Relaxed structures: P4/nmm ZrSiSe(001) on P63/mmc Zr(0001)

10 cells of ZrSiSe(001) on 15 of Zr(0001), with [3-10] along [7-5-20]; the film is strained by +4.2% and +0.2% in the plane and −2.4% along its normal. The learned potential PET-MAD placed the film on the substrate, for up to three pairs of terminations. DFT then relaxed up to 6 Å on each side of the interface, with the rest of the substrate held and the rest of the film rigid, and the same atoms of each slab alone.

The interface (40 Se, 40 Si and 115 Zr atoms), relaxed in r2SCAN+rVV10:
195
Lattice="-3.2363 11.2109 0 -11.3271 -2.8027 0 0 0 40.32" pbc="T T F"
Zr -9.721 -1.869 6.621
Zr -11.339 0.934 6.621
Zr -8.102 0.934 6.621
Zr -4.866 0.934 6.621
Zr -1.63 0.934 6.621
Zr -12.957 3.737 6.621
Zr -9.721 3.737 6.621
Zr -6.484 3.737 6.621
Zr -3.248 3.737 6.621
Zr -11.339 6.539 6.621
Zr -8.102 6.539 6.621
Zr -4.866 6.539 6.621
Zr -9.721 9.342 6.621
Zr -6.484 9.342 6.621
Zr -3.248 9.342 6.621
Zr -11.326 -0.936 9.047
Zr -8.09 -0.936 9.047
Zr -4.854 -0.936 9.047
Zr -9.708 1.866 9.047
Zr -6.472 1.866 9.047
Zr -3.236 1.866 9.047
Zr -11.326 4.669 9.047
Zr -8.09 4.669 9.047
Zr -4.854 4.669 9.047
Zr -1.617 4.669 9.047
Zr -12.944 7.472 9.047
Zr -9.708 7.472 9.047
Zr -6.472 7.472 9.047
Zr -3.236 7.472 9.047
Zr -4.854 10.275 9.047
Zr -9.709 -1.868 11.655
Zr -11.327 0.934 11.655
Zr -8.091 0.934 11.655
Zr -4.855 0.934 11.655
Zr -1.618 0.934 11.655
Zr -12.945 3.737 11.655
Zr -9.709 3.737 11.655
Zr -6.473 3.737 11.655
Zr -3.236 3.737 11.655
Zr -11.327 6.54 11.655
Zr -8.091 6.54 11.655
Zr -4.855 6.54 11.655
Zr -9.709 9.342 11.655
Zr -6.473 9.342 11.655
Zr -3.236 9.342 11.655
Zr -8.165 4.705 14.118
Zr -9.768 7.45 14.11
Zr -11.382 -0.982 14.246
Zr -8.119 -0.937 14.159
Zr -9.672 1.819 14.236
Zr -6.527 1.917 14.207
Zr -3.253 1.896 14.2
Zr -11.329 4.625 14.187
Zr -12.979 7.428 14.208
Zr -4.887 10.249 14.235
Zr -4.873 -0.818 14.295
Zr -4.798 4.692 14.28
Zr -1.523 4.651 14.274
Zr -6.493 7.515 14.315
Zr -3.189 7.463 14.307
Zr -6.632 3.992 16.586
Zr -9.681 9.1 16.561
Zr -9.622 -1.995 16.675
Zr -7.92 0.689 16.743
Zr -4.924 1.341 16.732
Zr -9.716 3.588 16.746
Zr -11.449 6.4 16.702
Zr -8.193 6.499 16.718
Zr -11.05 0.781 16.811
Zr -1.749 0.961 16.755
Zr -12.863 3.683 16.831
Zr -2.992 3.776 16.773
Zr -4.752 6.616 16.822
Zr -3.366 9.419 16.814
Zr -6.553 9.529 16.823
Se -3.859 0.276 18.927
Se -9.197 1.695 18.925
Se -0.967 2.425 18.947
Se -11.19 4.71 18.916
Se -3.105 5.466 18.941
Se -13.29 7.743 18.94
Se -5.105 8.46 18.927
Se -7.129 -1.362 18.979
Se -5.973 3.418 19.035
Se -8.175 6.614 19.259
Zr -9.666 -0.886 20.048
Zr -1.342 -0.175 20.043
Zr -11.775 2.166 20.022
Zr -2.493 8.001 20.013
Zr -6.549 1.012 20.105
Zr -3.478 2.895 20.083
Zr -8.616 4.102 20.094
Zr -5.617 5.988 20.104
Zr -10.747 7.239 20.069
Zr -7.72 9.11 20.108
Si -10.704 0.605 22.144
Si -12.791 3.673 22.144
Si -3.546 9.534 22.146
Si -11.167 -1.937 22.164
Si -5.505 -0.538 22.168
Si -8.114 0.04 22.173
Si -2.409 1.395 22.156
Si -5.005 1.957 22.19
Si -7.615 2.543 22.173
Si -10.208 3.115 22.162
Si -1.949 3.946 22.17
Si -4.517 4.486 22.173
Si -7.116 5.045 22.213
Si -9.732 5.633 22.171
Si -12.297 6.197 22.158
Si -4.042 7.019 22.165
Si -6.619 7.583 22.181
Si -9.25 8.168 22.203
Si -11.835 8.734 22.152
Si -6.137 10.092 22.166
Zr -7.043 -1.521 24.309
Zr -3.968 0.441 24.309
Zr -9.146 1.562 24.309
Zr -0.894 2.403 24.309
Zr -6.072 3.524 24.309
Zr -11.25 4.645 24.309
Zr -2.997 5.486 24.309
Zr -8.175 6.607 24.309
Zr -13.353 7.728 24.309
Zr -5.101 8.569 24.309
Se -9.632 -0.961 25.297
Se -1.379 -0.12 25.297
Se -6.557 1.001 25.297
Se -11.736 2.122 25.297
Se -3.483 2.963 25.297
Se -8.661 4.084 25.297
Se -5.587 6.046 25.297
Se -10.765 7.167 25.297
Se -2.512 8.008 25.297
Se -7.69 9.129 25.297
Se -7.044 -1.522 27.368
Se -3.97 0.44 27.368
Se -9.148 1.561 27.368
Se -0.895 2.402 27.368
Se -6.073 3.523 27.368
Se -11.252 4.644 27.368
Se -2.999 5.485 27.368
Se -8.177 6.606 27.368
Se -13.355 7.727 27.368
Se -5.103 8.568 27.368
Zr -9.632 -0.962 28.355
Zr -1.38 -0.121 28.355
Zr -6.558 1 28.355
Zr -11.736 2.121 28.355
Zr -3.483 2.962 28.355
Zr -8.662 4.083 28.355
Zr -5.587 6.045 28.355
Zr -10.765 7.166 28.355
Zr -2.513 8.007 28.355
Zr -7.691 9.128 28.355
Si -11.172 -1.942 30.497
Si -5.506 -0.542 30.489
Si -8.098 0.02 30.497
Si -10.684 0.579 30.489
Si -2.432 1.42 30.489
Si -5.023 1.982 30.497
Si -7.61 2.541 30.489
Si -10.201 3.103 30.497
Si -12.788 3.662 30.489
Si -1.949 3.944 30.497
Si -4.535 4.503 30.489
Si -7.127 5.065 30.497
Si -9.714 5.624 30.489
Si -12.305 6.186 30.497
Si -4.052 7.027 30.497
Si -6.639 7.586 30.489
Si -9.23 8.148 30.497
Si -11.817 8.707 30.489
Si -3.564 9.547 30.489
Si -6.156 10.11 30.497
Zr -7.043 -1.521 32.625
Zr -3.969 0.441 32.625
Zr -9.147 1.562 32.625
Zr -0.894 2.403 32.625
Zr -6.072 3.524 32.625
Zr -11.251 4.645 32.625
Zr -2.998 5.486 32.625
Zr -8.176 6.607 32.625
Zr -13.354 7.728 32.625
Zr -5.102 8.569 32.625
Se -9.633 -0.96 33.71
Se -1.38 -0.119 33.71
Se -6.558 1.002 33.71
Se -11.736 2.123 33.71
Se -3.484 2.964 33.71
Se -8.662 4.085 33.71
Se -5.587 6.047 33.71
Se -10.766 7.168 33.71
Se -2.513 8.009 33.71
Se -7.691 9.13 33.71

The strained slab of P4/nmm ZrSiSe(001) alone (40 Se, 40 Si and 40 Zr atoms), relaxed in r2SCAN+rVV10:
120
Lattice="-3.2363 11.2109 0 -11.3271 -2.8027 0 0 0 28" pbc="T T F"
Se -7.033 -1.528 6.617
Se -3.958 0.434 6.617
Se -9.136 1.555 6.617
Se -0.883 2.396 6.617
Se -6.062 3.517 6.617
Se -11.239 4.638 6.617
Se -2.987 5.479 6.617
Se -8.165 6.6 6.617
Se -13.343 7.721 6.617
Se -5.091 8.562 6.617
Zr -9.622 -0.967 7.708
Zr -1.369 -0.127 7.708
Zr -6.547 0.995 7.708
Zr -11.725 2.116 7.708
Zr -3.473 2.957 7.707
Zr -8.651 4.078 7.708
Zr -5.576 6.04 7.707
Zr -10.754 7.161 7.708
Zr -2.502 8.001 7.708
Zr -7.68 9.123 7.708
Si -11.159 -1.949 9.844
Si -5.495 -0.547 9.828
Si -8.084 0.013 9.844
Si -10.673 0.574 9.828
Si -2.42 1.415 9.828
Si -5.009 1.975 9.843
Si -7.598 2.536 9.828
Si -10.188 3.095 9.843
Si -12.776 3.656 9.828
Si -1.935 3.937 9.843
Si -4.524 4.498 9.828
Si -7.113 5.058 9.843
Si -9.702 5.618 9.828
Si -12.291 6.178 9.844
Si -4.039 7.019 9.843
Si -6.627 7.58 9.828
Si -9.217 8.141 9.844
Si -11.805 8.702 9.828
Si -3.553 9.542 9.828
Si -6.142 10.102 9.844
Zr -7.031 -1.529 11.98
Zr -3.957 0.433 11.98
Zr -9.135 1.554 11.98
Zr -0.882 2.394 11.98
Zr -6.06 3.516 11.98
Zr -11.238 4.637 11.98
Zr -2.986 5.478 11.98
Zr -8.164 6.599 11.98
Zr -13.342 7.72 11.98
Zr -5.089 8.561 11.98
Se -9.62 -0.969 12.968
Se -1.368 -0.128 12.968
Se -6.546 0.993 12.968
Se -11.724 2.114 12.968
Se -3.471 2.955 12.968
Se -8.65 4.076 12.968
Se -5.575 6.038 12.968
Se -10.753 7.159 12.968
Se -2.501 8 12.968
Se -7.679 9.121 12.968
Se -7.033 -1.53 15.038
Se -3.958 0.432 15.038
Se -9.136 1.553 15.038
Se -0.884 2.393 15.038
Se -6.062 3.515 15.038
Se -11.24 4.636 15.038
Se -2.987 5.476 15.038
Se -8.166 6.598 15.038
Se -13.344 7.719 15.038
Se -5.091 8.559 15.038
Zr -9.621 -0.97 16.025
Zr -1.368 -0.13 16.025
Zr -6.546 0.992 16.025
Zr -11.725 2.113 16.025
Zr -3.472 2.954 16.025
Zr -8.65 4.075 16.025
Zr -5.576 6.037 16.025
Zr -10.754 7.158 16.025
Zr -2.501 7.998 16.025
Zr -7.679 9.12 16.025
Si -11.161 -1.95 18.168
Si -5.495 -0.551 18.159
Si -8.086 0.012 18.168
Si -10.673 0.571 18.159
Si -2.42 1.411 18.159
Si -5.012 1.974 18.168
Si -7.599 2.532 18.159
Si -10.19 3.095 18.168
Si -12.777 3.654 18.159
Si -1.937 3.936 18.168
Si -4.524 4.494 18.159
Si -7.116 5.057 18.168
Si -9.702 5.615 18.159
Si -12.294 6.178 18.168
Si -4.041 7.019 18.168
Si -6.628 7.577 18.159
Si -9.219 8.14 18.168
Si -11.806 8.698 18.159
Si -3.553 9.539 18.159
Si -6.145 10.102 18.168
Zr -7.032 -1.529 20.296
Zr -3.957 0.433 20.296
Zr -9.135 1.554 20.296
Zr -0.883 2.395 20.296
Zr -6.061 3.516 20.296
Zr -11.239 4.637 20.296
Zr -2.986 5.478 20.296
Zr -8.165 6.599 20.296
Zr -13.343 7.72 20.296
Zr -5.09 8.561 20.296
Se -9.621 -0.968 21.381
Se -1.369 -0.127 21.381
Se -6.547 0.994 21.381
Se -11.725 2.115 21.381
Se -3.472 2.956 21.381
Se -8.651 4.077 21.381
Se -5.576 6.039 21.381
Se -10.754 7.16 21.381
Se -2.502 8.001 21.381
Se -7.68 9.122 21.381
